Relaxed structures: Au2As4OF23

A second O atom was put on F sites at different distances from the first, in O-doped AuAs2F12. All runs used one cell of 30 atoms, in which the atoms and the lattice relaxed.

Au2As4OF23 (P1), relaxed in r2SCAN+D3(BJ):
30
Lattice="-3.2241 4.8517 0.042 -7.0396 -4.5923 0.0224 -1.3942 -2.7866 8.135" pbc="T T T"
F -6.73 -1.128 0.518
F -4.762 3.645 0.534
F -7.976 -3.158 1.066
F -6.175 1.755 1.19
F -3.497 -0.903 1.93
F -8.653 -1.01 1.974
F -5.768 -2.805 2.052
As -7.184 -1.858 2.172
F -4.002 1.936 2.227
As -2.158 -1.924 2.256
F -6.388 -0.565 2.921
F -1.288 -0.649 2.953
F -7.731 -2.647 3.555
F -2.814 -2.605 3.639
F -8.794 0.12 4.595
F -3.941 0.132 4.605
F -10.358 -1.834 5.137
F -5.222 -1.907 5.356
As -9.49 -0.62 5.932
F -7.627 -4.45 5.979
As -4.45 -0.554 6.067
F -5.952 0.294 6.115
F -8.172 -1.67 6.24
F -2.984 -1.466 6.259
F -5.482 -4.359 7.069
O -3.679 0.614 7.19
F -6.951 -6.251 7.587
F -4.968 -1.432 7.75
Au -4.641 1.999 8.106
Au -6.519 -2.673 8.161

Au2As4OF23 (P1), relaxed in rVV10:
30
Lattice="-3.1702 4.88 0.0624 -7.0795 -4.7235 0.0064 -1.4233 -2.8047 8.2822" pbc="T T T"
F -6.745 -1.202 0.528
F -4.758 3.667 0.541
F -8.025 -3.283 1.085
F -6.175 1.718 1.251
F -8.703 -1.088 2.036
F -3.568 -0.925 2.007
F -5.752 -2.927 2.104
As -7.196 -1.956 2.238
As -2.185 -1.964 2.326
F -3.931 1.921 2.289
F -6.386 -0.633 3.005
F -1.301 -0.649 3.027
F -7.76 -2.773 3.645
F -2.837 -2.675 3.742
F -8.789 0.069 4.648
F -3.918 0.144 4.656
F -10.358 -1.958 5.222
F -5.241 -1.95 5.422
As -9.477 -0.7 6.02
F -7.714 -4.558 6.073
As -4.447 -0.567 6.145
F -5.98 0.308 6.201
F -8.114 -1.768 6.32
F -2.947 -1.509 6.335
F -5.499 -4.446 7.168
O -3.649 0.593 7.323
F -10.143 -1.52 7.796
F -4.974 -1.479 7.898
Au -6.541 -2.742 8.315
Au -4.619 2.005 8.27

AuAs2OF11 (P1), close pair, relaxed in r2SCAN+D3(BJ):
30
Lattice="-2.3529 4.3711 -0.0379 -7.2122 -5.5181 0.3703 -1.8907 -3.2476 9.0591" pbc="T T T"
Au -4.825 -0.657 0.265
F -6.409 -1.867 0.807
F -1.959 -1.5 1.132
F -7.831 -3.853 1.339
F -5.529 0.694 1.473
F -8.63 -1.699 1.91
As -7.139 -2.581 2.419
F -3.154 1.206 2.383
F -5.723 -3.483 2.551
F -3.786 -1.571 2.662
As -4.547 2.149 2.656
F -6.574 -1.217 3.217
F -1.462 -0.96 3.527
F -7.94 -3.258 3.727
F -4.992 1.153 3.948
F -3.624 -0.898 5.381
F -6.403 -5.543 5.603
F -9.878 -3.456 5.939
F -4.937 -2.993 6.038
F -7.59 -2.875 6.83
As -9.17 -2.219 6.831
As -4.23 -1.623 6.77
F -5.779 -0.898 6.818
F -8.233 -5.687 7.18
O -2.779 -2.583 7.154
O -3.65 -0.504 8.013
F -5.928 -5.209 8.102
F -9.399 -3.011 8.376
Au -2.025 -3.262 8.816
F -5.283 -2.767 8.804

AuAs2OF11 (P1), close pair, relaxed in rVV10:
30
Lattice="-2.4355 4.448 0.0178 -7.2752 -5.5086 0.3111 -1.8989 -3.1583 9.02" pbc="T T T"
Au -4.881 -0.584 0.247
F -6.483 -1.835 0.761
F -1.972 -1.47 1.085
F -7.957 -3.861 1.326
F -5.643 0.752 1.496
F -8.747 -1.654 1.952
As -7.214 -2.576 2.447
F -5.766 -3.504 2.548
F -3.216 1.303 2.463
F -3.852 -1.535 2.636
As -4.652 2.26 2.714
F -6.62 -1.184 3.262
F -1.487 -0.873 3.528
F -8.014 -3.28 3.791
F -5.12 1.252 4.04
F -3.69 -0.809 5.302
F -6.455 -5.454 5.436
F -10.041 -3.34 5.9
F -5.045 -2.945 6.03
As -4.321 -1.523 6.737
F -5.884 -0.731 6.727
F -7.702 -2.714 6.787
As -9.322 -2.045 6.775
F -8.327 -5.552 7.05
O -2.769 -2.43 7.104
F -5.952 -5.042 8.007
O -3.703 -0.372 7.993
F -9.55 -2.813 8.379
Au -2.033 -3.198 8.782
F -5.308 -2.549 8.782

AuAs2OF11 (P1), middle pair, relaxed in r2SCAN+D3(BJ):
30
Lattice="-3.1613 4.7663 -0.0316 -7.1603 -4.6774 -0.0322 -1.345 -2.8501 8.1542" pbc="T T T"
Au -5.154 -0.071 0.004
F -6.714 -1.226 0.429
O -1.734 -1.076 0.509
F -6.031 1.365 0.927
F -8.085 -3.169 1.06
F -8.601 -0.988 1.931
F -5.865 -2.965 2.004
F -3.591 -1.192 1.96
F -3.689 2.067 2.033
As -1.953 -1.744 2.134
As -7.228 -1.961 2.17
F -6.337 -0.706 2.866
F -1.329 -0.481 3.068
F -5.667 2.057 3.386
F -7.801 -2.681 3.572
F -3.862 0.068 4.511
F -5.712 -4.79 4.664
F -10.354 -2.079 4.991
F -5.182 -2.021 5.249
As -9.588 -0.885 5.89
As -4.415 -0.652 5.924
F -7.769 -4.614 6.012
F -5.939 0.14 5.97
F -8.172 -1.779 6.204
F -2.989 -1.612 6.155
F -5.608 -4.413 7.184
O -3.748 0.35 7.214
F -10.205 -1.664 7.465
F -5.026 -1.775 7.758
Au -4.65 1.802 8.112

AuAs2OF11 (P1), middle pair, relaxed in rVV10:
30
Lattice="-3.1012 4.7833 -0.0244 -7.1931 -4.8063 -0.0593 -1.3577 -2.8724 8.3089" pbc="T T T"
Au -5.15 -0.114 -0.01
F -6.735 -1.299 0.42
O -1.757 -1.099 0.521
F -6.054 1.33 0.957
F -8.114 -3.299 1.071
F -5.824 -3.074 2.031
F -3.64 -1.188 2.019
F -8.648 -1.083 1.99
F -3.627 1.998 2.086
As -7.226 -2.063 2.224
As -1.968 -1.782 2.191
F -6.333 -0.769 2.937
F -1.305 -0.501 3.146
F -5.652 2.019 3.477
F -7.8 -2.82 3.651
F -3.823 0.058 4.572
F -5.765 -4.862 4.694
F -10.342 -2.213 5.06
F -5.187 -2.084 5.316
As -9.562 -0.978 5.963
As -4.391 -0.692 6.011
F -7.847 -4.719 6.116
F -5.942 0.139 6.072
F -2.93 -1.683 6.23
F -8.092 -1.869 6.259
F -5.596 -4.486 7.281
O -3.679 0.308 7.342
F -10.144 -1.793 7.603
F -5.01 -1.803 7.894
Au -4.591 1.783 8.272
